Relaxed surfaces of Ge (Pm-3n)

Miller indices refer to the conventional cell with roughly a = 10.6 Å. A slab's termination, or an adsorbate's site, needn't be the most stable one. Unless it was free, the lattice is the bulk crystal's, which may come from another functional.

A (111) slab (Ge92), relaxed in r2SCAN:
92
Lattice="14.9712 0 0 7.4856 12.9654 0 0 0 26.7484" pbc="T T F"
Ge 0 0 6.771
Ge 12.99 0.354 8.115
Ge 1.297 1.539 8.115
Ge 15.095 5.621 8.099
Ge 12.291 10.048 8.099
Ge 17.527 10.262 8.099
Ge 8.17 11.073 8.115
Ge 5.801 1.115 8.548
Ge 11.105 4.466 8.548
Ge 5.551 7.385 8.548
Ge 12.903 6.033 9.093
Ge 18.267 8.158 9.093
Ge 13.744 11.74 9.093
Ge 3.374 0.73 9.171
Ge 12.652 2.557 9.171
Ge 14.993 3.374 9.157
Ge 6.43 9.678 9.171
Ge 10.396 11.259 9.157
Ge 19.524 11.298 9.157
Ge 16.37 6.801 9.9
Ge 12.676 8.353 9.9
Ge 15.867 10.777 9.9
Ge 7.486 4.322 10.423
Ge 6.621 2.046 10.748
Ge 9.889 4.711 10.748
Ge 5.947 6.208 10.748
Ge 14.971 8.644 10.694
Ge 2.775 1.555 11.408
Ge 12.237 1.626 11.408
Ge 7.445 9.785 11.408
Ge 15.881 3.172 11.455
Ge 9.777 10.592 11.455
Ge 19.255 12.168 11.455
Ge 16.831 5.395 11.883
Ge 11.228 8.658 11.883
Ge 16.855 11.878 11.883
Ge 8.4 1.154 12.225
Ge 4.761 2.706 12.237
Ge 10.247 2.77 12.237
Ge 4.285 5.114 12.225
Ge 9.772 6.698 12.225
Ge 7.449 7.489 12.237
Ge 14.124 2.166 12.877
Ge 21.004 11.149 12.877
Ge 9.785 12.616 12.877
Ge 14.971 8.644 13.12
Ge 0 0 13.628
Ge 15.818 6.477 13.871
Ge 12.672 8.993 13.871
Ge 16.424 10.46 13.871
Ge 7.523 1.154 14.512
Ge 5.2 1.946 14.523
Ge 10.686 3.53 14.523
Ge 4.724 5.874 14.512
Ge 10.21 5.938 14.512
Ge 6.571 7.49 14.523
Ge 13.112 3.249 14.866
Ge 20.573 9.731 14.866
Ge 11.229 12.951 14.866
Ge 14.061 5.472 15.294
Ge 17.705 7.018 15.34
Ge 12.196 7.089 15.34
Ge 18.173 9.441 15.294
Ge 12.679 11.017 15.294
Ge 15.012 11.824 15.34
Ge 9.024 2.435 16
Ge 5.082 3.933 16
Ge 8.35 6.598 16
Ge 0 0 16.054
Ge 7.486 4.322 16.325
Ge 2.295 0.291 16.848
Ge 13.572 1.842 16.848
Ge 6.59 10.833 16.848
Ge 14.949 5.27 17.591
Ge 17.29 6.086 17.577
Ge 11.597 7.914 17.577
Ge 12.06 10.35 17.591
Ge 17.904 10.311 17.591
Ge 16.026 11.931 17.577
Ge 11.676 0.486 17.655
Ge 2.068 2.611 17.655
Ge 8.713 9.869 17.655
Ge 9.42 1.259 18.2
Ge 3.866 4.178 18.2
Ge 9.171 7.529 18.2
Ge 14.847 3.023 18.649
Ge 13.674 7.105 18.633
Ge 16.952 8.29 18.633
Ge 14.287 10.536 18.633
Ge 19.901 11.347 18.649
Ge 10.165 11.561 18.649
Ge 14.971 8.644 19.978

A (100) slab (Ge46), relaxed in r2SCAN with the first 17 atoms held:
46
Lattice="10.5862 0 0 0 10.5862 0 0 0 23.2451" pbc="T T F"
Ge 0 5.293 9.597
Ge 5.293 4.052 10.208
Ge 5.293 6.534 10.208
Ge 1.945 1.945 10.298
Ge 8.642 1.945 10.298
Ge 1.945 8.642 10.298
Ge 8.642 8.642 10.298
Ge 0 3.258 11.002
Ge 0 7.328 11.002
Ge 3.258 1.241 12.243
Ge 7.328 1.241 12.243
Ge 5.293 2.647 12.243
Ge 5.293 7.94 12.243
Ge 3.258 9.345 12.243
Ge 7.328 9.345 12.243
Ge 0 3.258 13.484
Ge 0 7.328 13.484
Ge 2.326 0 6.608
Ge 8.261 0 6.608
Ge 4.084 1.503 7.468
Ge 6.502 1.503 7.468
Ge 4.084 9.084 7.468
Ge 6.502 9.084 7.468
Ge 1.974 5.293 8.002
Ge 8.612 5.293 8.002
Ge 1.234 0 8.944
Ge 9.352 0 8.944
Ge 3.336 3.378 8.905
Ge 7.251 3.378 8.905
Ge 3.336 7.208 8.905
Ge 7.251 7.208 8.905
Ge 1.965 1.988 14.187
Ge 8.621 1.988 14.187
Ge 5.293 4.067 14.248
Ge 5.293 6.519 14.248
Ge 1.965 8.598 14.187
Ge 8.621 8.598 14.187
Ge 0 5.293 14.936
Ge 1.163 0 15.317
Ge 9.423 0 15.317
Ge 3.171 3.702 15.435
Ge 7.415 3.702 15.435
Ge 3.171 6.884 15.435
Ge 7.415 6.884 15.435
Ge 1.883 5.293 16.744
Ge 8.703 5.293 16.744

A (211) slab (Ge138), relaxed in r2SCAN:
138
Lattice="14.9712 0 0 0 18.3359 0 0 0 27.4992" pbc="T T F"
Ge 5.067 14.576 6.608
Ge 7.623 18.098 6.936
Ge 6.941 15.821 7.608
Ge 4.049 16.593 7.65
Ge 5.494 0.107 8.023
Ge 0.892 4.926 8.089
Ge 14.052 13.932 8.149
Ge 10.621 1.802 8.267
Ge 10.252 13.418 8.452
Ge 6.385 9.466 8.693
Ge 2.059 10.699 8.651
Ge 4.74 4.127 8.776
Ge 4.412 10.939 8.822
Ge 4.743 13.336 8.828
Ge 14.937 16.054 8.822
Ge 12.874 1.65 8.854
Ge 14.815 6.969 8.918
Ge 12.43 7.541 9.013
Ge 8.784 0.375 9.054
Ge 10.387 3.933 9.237
Ge 14.163 3.688 9.433
Ge 0.854 12.718 9.444
Ge 8.347 14.778 9.412
Ge 2.33 16.455 9.357
Ge 5.203 1.892 9.691
Ge 2.69 4.986 9.842
Ge 1.419 8.667 9.822
Ge 13.517 17.819 9.791
Ge 12.2 14.132 9.872
Ge 12.299 5.228 9.961
Ge 6.283 5.427 9.962
Ge 9.718 11.658 9.981
Ge 2.775 14.132 10.031
Ge 5.656 7.745 10.43
Ge 7.408 11.032 10.395
Ge 6.582 13.358 10.444
Ge 7.501 1.913 10.489
Ge 8.335 4.203 10.513
Ge 9.33 16.764 10.502
Ge 3.227 7.247 10.708
Ge 11.751 16.391 10.755
Ge 12.661 8.718 11.224
Ge 2.302 17.901 11.343
Ge 14.965 0.309 11.603
Ge 3.735 1.548 11.649
Ge 14.953 2.758 11.568
Ge 14.949 9.504 11.619
Ge 0.013 11.931 11.598
Ge 11.268 10.748 11.666
Ge 2.286 3.54 11.829
Ge 12.701 12.722 11.873
Ge 11.796 5.009 12.386
Ge 3.191 14.104 12.443
Ge 9.381 4.579 12.719
Ge 6.618 8.007 12.717
Ge 7.484 10.287 12.713
Ge 5.612 13.75 12.679
Ge 8.356 17.146 12.746
Ge 7.492 1.105 12.777
Ge 2.76 7.227 13.12
Ge 12.221 7.291 13.177
Ge 2.75 16.397 13.216
Ge 12.22 16.382 13.159
Ge 13.519 3.539 13.388
Ge 1.426 12.693 13.44
Ge 5.183 1.172 13.624
Ge 9.775 10.347 13.587
Ge 0.895 8.71 13.736
Ge 14.084 17.862 13.744
Ge 8.373 6.586 13.755
Ge 6.591 15.738 13.763
Ge 2.302 4.94 13.876
Ge 12.682 14.101 13.912
Ge 8.937 2.573 14.111
Ge 6.06 11.754 14.06
Ge 4.736 8.05 14.283
Ge 10.237 8.066 14.34
Ge 10.235 17.157 14.323
Ge 4.726 17.221 14.379
Ge 14.965 5.007 14.722
Ge 13.076 1.533 14.78
Ge 14.101 7.301 14.753
Ge 1.873 10.698 14.821
Ge 0.002 14.161 14.786
Ge 0.867 16.441 14.782
Ge 10.66 1.103 15.113
Ge 4.295 10.344 15.056
Ge 9.756 11.726 15.626
Ge 5.199 2.572 15.67
Ge 11.189 13.7 15.834
Ge 7.504 3.354 15.931
Ge 3.751 4.564 15.851
Ge 7.491 5.803 15.896
Ge 7.472 12.517 15.901
Ge 7.507 14.943 15.88
Ge 5.184 6.547 16.156
Ge 9.796 15.73 16.275
Ge 10.706 8.057 16.744
Ge 4.258 17.201 16.791
Ge 14.122 1.909 16.986
Ge 14.955 4.199 17.01
Ge 13.127 7.684 16.997
Ge 0.903 11.09 17.055
Ge 0.078 13.416 17.104
Ge 1.83 16.703 17.069
Ge 1.203 0.685 17.537
Ge 10.157 0.884 17.539
Ge 4.711 10.316 17.468
Ge 12.739 12.79 17.518
Ge 10.256 10.316 17.627
Ge 4.796 1.126 17.657
Ge 8.94 6.629 17.709
Ge 6.067 15.781 17.677
Ge 2.283 4.22 17.808
Ge 8.293 2.424 18.066
Ge 5.156 7.993 18.142
Ge 14.109 9.67 18.087
Ge 6.631 11.73 18.055
Ge 12.07 2.179 18.262
Ge 13.672 5.737 18.445
Ge 10.027 16.907 18.486
Ge 9.582 4.462 18.646
Ge 7.642 17.479 18.581
Ge 2.745 1.984 18.724
Ge 7.52 8.393 18.678
Ge 2.743 11.111 18.671
Ge 3.073 13.508 18.677
Ge 5.426 13.749 18.848
Ge 1.101 14.982 18.806
Ge 12.205 11.03 19.048
Ge 11.836 4.31 19.232
Ge 6.594 1.186 19.41
Ge 8.405 10.516 19.35
Ge 1.991 6.005 19.476
Ge 3.437 7.855 19.85
Ge 0.545 8.627 19.891
Ge 14.833 6.35 20.564
Ge 2.418 9.872 20.891

A (210) slab (Ge138), relaxed in r2SCAN with the first 50 atoms held:
138
Lattice="10.5862 0 0 0 23.6715 0 0 0 27.7804" pbc="T T F"
Ge 4.052 22.762 11.362
Ge 6.534 22.762 11.362
Ge 1.945 7.343 11.684
Ge 8.642 7.343 11.684
Ge 3.258 5.289 11.925
Ge 7.328 5.289 11.925
Ge 0 14.203 11.998
Ge 0 18.59 12.08
Ge 1.241 1.82 12.272
Ge 9.345 1.82 12.272
Ge 3.348 9.227 12.312
Ge 7.238 9.227 12.312
Ge 2.035 12.946 12.627
Ge 8.551 12.946 12.627
Ge 5.293 15.305 12.835
Ge 1.945 19.807 12.94
Ge 8.642 19.807 12.94
Ge 2.647 0 13.182
Ge 7.94 0 13.182
Ge 5.293 5.918 13.182
Ge 0 7.302 13.174
Ge 0 16.37 13.19
Ge 5.293 17.754 13.182
Ge 1.945 3.865 13.424
Ge 8.642 3.865 13.424
Ge 5.293 8.366 13.529
Ge 2.035 10.726 13.737
Ge 8.551 10.726 13.737
Ge 3.348 14.445 14.051
Ge 7.238 14.445 14.051
Ge 1.241 21.852 14.092
Ge 9.345 21.852 14.092
Ge 0 5.081 14.284
Ge 0 9.469 14.365
Ge 3.258 18.382 14.439
Ge 7.328 18.382 14.439
Ge 1.945 16.328 14.679
Ge 8.642 16.328 14.679
Ge 4.052 0.91 15.002
Ge 6.534 0.91 15.002
Ge 3.348 3.237 15.307
Ge 7.238 3.237 15.307
Ge 5.293 4.726 15.349
Ge 5.293 9.476 15.749
Ge 3.348 10.966 15.791
Ge 7.238 10.966 15.791
Ge 4.052 13.293 16.096
Ge 6.534 13.293 16.096
Ge 1.945 21.546 16.419
Ge 8.642 21.546 16.419
Ge 3.397 14.513 6.872
Ge 7.189 14.513 6.872
Ge 0 4.226 7.009
Ge 0 23.589 7.232
Ge 2.244 16.554 7.439
Ge 8.342 16.554 7.439
Ge 3.351 18.666 7.517
Ge 7.235 18.666 7.517
Ge 5.293 1.037 7.826
Ge 1.192 11.181 8.164
Ge 9.394 11.181 8.164
Ge 2.749 9.404 8.34
Ge 7.838 9.404 8.34
Ge 1.74 22.413 8.342
Ge 8.846 22.413 8.342
Ge 0 2.135 8.406
Ge 1.544 5.463 8.435
Ge 9.043 5.463 8.435
Ge 5.293 15.392 8.396
Ge 0 16.727 8.414
Ge 2.018 13.413 8.653
Ge 8.568 13.413 8.653
Ge 5.293 17.865 8.788
Ge 5.293 3.198 8.943
Ge 2.056 20.095 9.035
Ge 8.53 20.095 9.035
Ge 3.423 0.256 9.303
Ge 7.163 0.256 9.303
Ge 1.242 7.716 9.357
Ge 9.344 7.716 9.357
Ge 0 14.526 9.551
Ge 0 18.86 9.628
Ge 3.207 4.179 9.735
Ge 7.38 4.179 9.735
Ge 1.939 2.097 9.938
Ge 8.647 2.097 9.938
Ge 4.049 10.382 10.253
Ge 6.537 10.382 10.253
Ge 3.376 12.736 10.571
Ge 7.21 12.736 10.571
Ge 5.293 14.251 10.606
Ge 5.293 18.938 11.015
Ge 3.366 20.432 11.075
Ge 7.221 20.432 11.075
Ge 3.254 19.503 16.646
Ge 7.332 19.503 16.646
Ge 0 4.703 16.721
Ge 0 9.122 16.804
Ge 1.233 16.108 17.017
Ge 9.353 16.108 17.017
Ge 3.35 23.418 17.018
Ge 7.236 23.418 17.018
Ge 2.022 3.437 17.35
Ge 8.565 3.437 17.35
Ge 5.293 5.784 17.576
Ge 2.001 10.247 17.703
Ge 8.585 10.247 17.703
Ge 0 6.885 17.867
Ge 5.293 8.251 17.915
Ge 2.61 14.249 17.872
Ge 7.976 14.249 17.872
Ge 5.293 20.101 17.943
Ge 0 21.506 17.958
Ge 1.789 18.217 18.171
Ge 8.798 18.217 18.171
Ge 5.293 22.581 18.277
Ge 1.899 1.178 18.393
Ge 8.687 1.178 18.393
Ge 1.145 12.401 18.389
Ge 9.442 12.401 18.389
Ge 3.32 4.927 18.777
Ge 7.266 4.927 18.777
Ge 2.193 7.076 18.947
Ge 8.393 7.076 18.947
Ge 3.394 9.084 19.404
Ge 7.193 9.084 19.404
Ge 4.12 15.29 19.493
Ge 6.467 15.29 19.493
Ge 0 19.452 19.486
Ge 0 23.592 19.491
Ge 3.732 17.667 19.596
Ge 6.855 17.667 19.596
Ge 3.754 1.325 20.096
Ge 6.832 1.325 20.096
Ge 5.293 19.374 20.418
Ge 4.094 3.635 20.702
Ge 6.492 3.635 20.702
Ge 5.293 23.154 20.749

A (210) slab (Ge138), relaxed in r2SCAN with the first 50 atoms held:
138
Lattice="10.5862 0 0 0 23.6715 0 0 0 27.7804" pbc="T T F"
Ge 4.052 22.762 11.362
Ge 6.534 22.762 11.362
Ge 1.945 7.343 11.684
Ge 8.642 7.343 11.684
Ge 3.258 5.289 11.925
Ge 7.328 5.289 11.925
Ge 0 14.203 11.998
Ge 0 18.59 12.08
Ge 1.241 1.82 12.272
Ge 9.345 1.82 12.272
Ge 3.348 9.227 12.312
Ge 7.238 9.227 12.312
Ge 2.035 12.946 12.627
Ge 8.551 12.946 12.627
Ge 5.293 15.305 12.835
Ge 1.945 19.807 12.94
Ge 8.642 19.807 12.94
Ge 2.647 0 13.182
Ge 7.94 0 13.182
Ge 5.293 5.918 13.182
Ge 0 7.302 13.174
Ge 0 16.37 13.19
Ge 5.293 17.754 13.182
Ge 1.945 3.865 13.424
Ge 8.642 3.865 13.424
Ge 5.293 8.366 13.529
Ge 2.035 10.726 13.737
Ge 8.551 10.726 13.737
Ge 3.348 14.445 14.051
Ge 7.238 14.445 14.051
Ge 1.241 21.852 14.092
Ge 9.345 21.852 14.092
Ge 0 5.081 14.284
Ge 0 9.469 14.365
Ge 3.258 18.382 14.439
Ge 7.328 18.382 14.439
Ge 1.945 16.328 14.679
Ge 8.642 16.328 14.679
Ge 4.052 0.91 15.002
Ge 6.534 0.91 15.002
Ge 3.348 3.237 15.307
Ge 7.238 3.237 15.307
Ge 5.293 4.726 15.349
Ge 5.293 9.476 15.749
Ge 3.348 10.966 15.791
Ge 7.238 10.966 15.791
Ge 4.052 13.293 16.096
Ge 6.534 13.293 16.096
Ge 1.945 21.546 16.419
Ge 8.642 21.546 16.419
Ge 3.365 14.614 6.938
Ge 7.222 14.614 6.938
Ge 0 4.224 7.071
Ge 3.39 18.814 7.338
Ge 7.196 18.814 7.338
Ge 0 23.572 7.252
Ge 2.263 16.688 7.492
Ge 8.323 16.688 7.492
Ge 5.293 1.025 7.834
Ge 1.203 11.186 8.184
Ge 9.384 11.186 8.184
Ge 2.765 9.403 8.323
Ge 7.822 9.403 8.323
Ge 0 2.109 8.421
Ge 5.293 15.42 8.399
Ge 0 16.741 8.442
Ge 1.724 22.398 8.391
Ge 8.862 22.398 8.391
Ge 1.541 5.476 8.46
Ge 9.045 5.476 8.46
Ge 2.016 13.426 8.661
Ge 8.57 13.426 8.661
Ge 5.293 17.928 8.69
Ge 5.293 3.188 8.932
Ge 2.072 20.068 9.019
Ge 8.514 20.068 9.019
Ge 3.416 0.252 9.308
Ge 7.17 0.252 9.308
Ge 1.242 7.737 9.358
Ge 9.344 7.737 9.358
Ge 0 14.535 9.553
Ge 0 18.874 9.642
Ge 3.215 4.18 9.734
Ge 7.372 4.18 9.734
Ge 1.942 2.099 9.939
Ge 8.645 2.099 9.939
Ge 4.05 10.379 10.251
Ge 6.536 10.379 10.251
Ge 3.379 12.739 10.574
Ge 7.207 12.739 10.574
Ge 5.293 14.263 10.602
Ge 5.293 18.923 10.982
Ge 3.369 20.423 11.069
Ge 7.217 20.423 11.069
Ge 3.256 19.503 16.643
Ge 7.33 19.503 16.643
Ge 0 4.7 16.723
Ge 0 9.124 16.807
Ge 1.232 16.1 17.016
Ge 9.354 16.1 17.016
Ge 3.35 23.42 17.017
Ge 7.236 23.42 17.017
Ge 2.022 3.435 17.351
Ge 8.564 3.435 17.351
Ge 5.293 5.779 17.578
Ge 2.002 10.249 17.703
Ge 8.584 10.249 17.703
Ge 0 6.886 17.865
Ge 5.293 8.243 17.91
Ge 2.61 14.243 17.878
Ge 7.977 14.243 17.878
Ge 5.293 20.098 17.939
Ge 0 21.52 17.961
Ge 1.803 18.208 18.164
Ge 8.783 18.208 18.164
Ge 5.293 22.579 18.272
Ge 1.906 1.175 18.397
Ge 8.68 1.175 18.397
Ge 1.144 12.395 18.405
Ge 9.442 12.395 18.405
Ge 3.317 4.929 18.777
Ge 7.27 4.929 18.777
Ge 2.19 7.078 18.949
Ge 8.396 7.078 18.949
Ge 3.398 9.084 19.404
Ge 7.189 9.084 19.404
Ge 4.119 15.283 19.505
Ge 6.468 15.283 19.505
Ge 0 19.45 19.46
Ge 0 23.588 19.517
Ge 3.735 17.657 19.6
Ge 6.851 17.657 19.6
Ge 3.758 1.322 20.098
Ge 6.828 1.322 20.098
Ge 5.293 19.372 20.415
Ge 4.096 3.635 20.702
Ge 6.49 3.635 20.702
Ge 5.293 23.147 20.748

A (110) slab (Ge92), relaxed in r2SCAN:
92
Lattice="10.5862 0 0 0 14.9712 0 0 0 28.8712" pbc="T T F"
Ge 2.647 11.228 6.711
Ge 5.309 1.596 7.289
Ge 10.571 5.89 7.289
Ge 9.348 9.952 8.21
Ge 6.531 12.504 8.21
Ge 3.7 0.046 8.272
Ge 1.593 7.44 8.272
Ge 9.133 7.545 8.387
Ge 1.316 9.9 8.357
Ge 3.977 12.556 8.357
Ge 6.746 14.912 8.387
Ge 10.583 1.826 8.81
Ge 5.297 5.659 8.81
Ge 5.275 3.178 9.244
Ge 0.019 4.308 9.244
Ge 8.554 0.857 9.847
Ge 7.326 6.629 9.847
Ge 1.992 0.869 9.907
Ge 3.301 6.616 9.907
Ge 8.663 10.239 10.594
Ge 7.216 12.218 10.594
Ge 3.345 2.756 10.715
Ge 7.23 2.759 10.687
Ge 1.948 4.73 10.715
Ge 8.649 4.726 10.687
Ge 1.951 10.241 10.705
Ge 3.342 12.216 10.705
Ge 3.256 8.391 11.617
Ge 7.339 8.41 11.564
Ge 8.54 14.047 11.564
Ge 2.037 14.066 11.617
Ge 10.572 10.652 12.091
Ge 5.308 11.805 12.091
Ge 5.303 9.385 12.574
Ge 10.576 13.072 12.574
Ge 4.057 2.3 13.011
Ge 6.538 2.298 12.992
Ge 1.236 5.186 13.011
Ge 9.341 5.187 12.992
Ge 8.641 7.498 13.427
Ge 7.239 14.959 13.427
Ge 1.935 7.491 13.465
Ge 3.358 14.966 13.465
Ge 10.581 8.926 13.866
Ge 5.299 13.531 13.866
Ge 2.647 3.743 14.443
Ge 7.94 3.743 14.428
Ge 5.287 8.926 15.005
Ge 0.006 13.531 15.005
Ge 3.348 7.498 15.444
Ge 7.228 7.491 15.406
Ge 1.946 14.959 15.444
Ge 8.651 14.966 15.406
Ge 1.245 2.298 15.879
Ge 9.35 2.3 15.86
Ge 4.048 5.187 15.879
Ge 6.529 5.186 15.86
Ge 0.01 9.385 16.297
Ge 5.283 13.072 16.297
Ge 5.279 10.652 16.781
Ge 0.014 11.805 16.781
Ge 2.046 8.41 17.307
Ge 8.549 8.391 17.254
Ge 3.247 14.047 17.307
Ge 7.33 14.066 17.254
Ge 1.937 2.759 18.184
Ge 8.638 2.756 18.156
Ge 3.356 4.726 18.184
Ge 7.242 4.73 18.156
Ge 7.244 10.241 18.166
Ge 8.635 12.216 18.166
Ge 3.37 10.239 18.278
Ge 1.923 12.218 18.278
Ge 3.26 0.857 19.024
Ge 7.285 0.869 18.964
Ge 2.033 6.629 19.024
Ge 8.594 6.616 18.964
Ge 10.568 3.178 19.627
Ge 5.312 4.308 19.627
Ge 5.29 1.826 20.061
Ge 0.003 5.659 20.061
Ge 3.84 7.545 20.484
Ge 6.61 9.9 20.514
Ge 9.27 12.556 20.514
Ge 1.453 14.912 20.484
Ge 8.993 0.046 20.599
Ge 6.886 7.44 20.599
Ge 4.055 9.952 20.661
Ge 1.238 12.504 20.661
Ge 0.015 1.596 21.582
Ge 5.278 5.89 21.582
Ge 7.94 11.228 22.16

A (221) slab (Ge138), relaxed in r2SCAN:
138
Lattice="14.9712 0 0 7.4856 22.4568 0 0 0 24.4979" pbc="T T F"
Ge 14.64 7.46 6.653
Ge 14.876 1.514 6.974
Ge 17.93 20.374 7.029
Ge 10.051 16.703 7.099
Ge 13.717 13.757 7.35
Ge 19.589 16.32 7.329
Ge 20.374 20.263 7.384
Ge 3.664 6.566 7.602
Ge 16.764 8.175 7.747
Ge 6.29 18.078 7.728
Ge 13.684 3.398 7.839
Ge 1.888 2.259 8.087
Ge 16.925 10.544 8.07
Ge 18.325 18.25 8.213
Ge 14.859 5.523 8.287
Ge 14.076 9.088 8.443
Ge 14.285 16.209 8.352
Ge 21.589 22.102 8.447
Ge 2.226 4.698 8.525
Ge 14.692 11.517 8.516
Ge 12.054 17.293 8.515
Ge 9.195 3.113 8.609
Ge 10.364 14.904 8.738
Ge 12.401 21.574 8.707
Ge 7.481 12.217 8.853
Ge 8.428 17.59 8.879
Ge 11.648 2.917 9.116
Ge 9.055 8.645 9.2
Ge 17.693 21.689 9.183
Ge 2.925 0.495 9.5
Ge 8.556 0.993 9.486
Ge 7.525 6.856 9.517
Ge 5.345 12.995 9.463
Ge 12.609 14.57 9.456
Ge 5.09 7.173 9.589
Ge 20.09 15.41 9.631
Ge 12.183 0.585 9.676
Ge 18.613 11.273 9.721
Ge 11.827 19.366 9.973
Ge 8.448 21.512 10.031
Ge 8.717 13.86 10.194
Ge 8.368 4.702 10.343
Ge 7.513 10.249 10.319
Ge 7.416 15.901 10.342
Ge 6.474 0.133 10.443
Ge 5.157 9.465 10.508
Ge 17.341 17.993 10.485
Ge 9.392 19.262 10.453
Ge 14.076 5.874 10.627
Ge 13.211 8.182 10.619
Ge 15.017 17.114 10.601
Ge 2.74 4.348 10.899
Ge 10.72 7.993 10.941
Ge 14.883 11.696 10.964
Ge 12.226 4.304 11.051
Ge 17.265 20.346 11.201
Ge 3.249 2.003 11.425
Ge 4.692 5.673 11.51
Ge 13.459 13.594 11.502
Ge 18.714 16.234 11.499
Ge 10.276 5.649 11.587
Ge 17.214 12.151 11.575
Ge 13.553 18.817 11.675
Ge 14.951 20.815 11.844
Ge 6.572 4.131 11.939
Ge 5.623 1.85 12.036
Ge 12.666 0.503 12.067
Ge 15.835 5.21 12.222
Ge 7.472 22.112 12.208
Ge 14.107 9.762 12.276
Ge 14.984 15.316 12.29
Ge 17.276 14.468 12.43
Ge 9.348 13.122 12.462
Ge 8.399 10.84 12.559
Ge 7.505 16.613 12.654
Ge 8.903 18.611 12.823
Ge 12.728 2.82 12.923
Ge 4.695 9.322 12.911
Ge 1.512 1.377 12.996
Ge 10.279 9.298 12.988
Ge 18.714 21.194 12.999
Ge 11.722 12.969 13.073
Ge 20.163 17.081 13.297
Ge 17.716 10.667 13.447
Ge 15.059 3.275 13.534
Ge 4.251 6.978 13.557
Ge 12.231 10.623 13.599
Ge 16.732 6.79 13.879
Ge 15.867 9.097 13.871
Ge 7.439 20.314 13.897
Ge 9.814 5.506 13.99
Ge 13.065 18.166 14.045
Ge 20.087 19.435 14.013
Ge 8.497 14.839 14.055
Ge 7.458 4.722 14.179
Ge 6.603 10.27 14.155
Ge 15.04 21.527 14.156
Ge 6.254 1.111 14.304
Ge 14.008 15.916 14.466
Ge 10.63 18.062 14.525
Ge 11.329 3.698 14.777
Ge 17.759 14.386 14.822
Ge 9.881 7.799 14.909
Ge 17.338 22.018 14.866
Ge 2.362 0.401 15.042
Ge 9.626 1.976 15.035
Ge 7.446 8.115 14.981
Ge 6.416 13.978 15.012
Ge 12.046 14.477 14.998
Ge 5.916 6.326 15.298
Ge 19.735 15.739 15.315
Ge 18.294 12.055 15.382
Ge 7.49 2.754 15.645
Ge 14.029 19.838 15.619
Ge 4.607 0.067 15.76
Ge 10.056 15.854 15.791
Ge 5.776 11.858 15.889
Ge 15.25 3.454 15.981
Ge 12.746 10.273 15.973
Ge 10.403 20.135 15.983
Ge 15.866 5.883 16.055
Ge 15.839 15.326 16.05
Ge 8.172 21.219 16.146
Ge 15.084 9.449 16.211
Ge 19.103 19.178 16.285
Ge 13.017 4.427 16.428
Ge 13.083 12.713 16.411
Ge 16.258 11.573 16.659
Ge 13.178 6.796 16.751
Ge 16.167 19.35 16.77
Ge 11.307 8.405 16.896
Ge 1.254 1.214 17.148
Ge 17.054 17.165 17.114
Ge 17.839 21.108 17.169
Ge 12.405 20.725 17.399
Ge 15.067 13.457 17.524
Ge 19.498 17.054 17.469
Ge 15.302 7.511 17.845
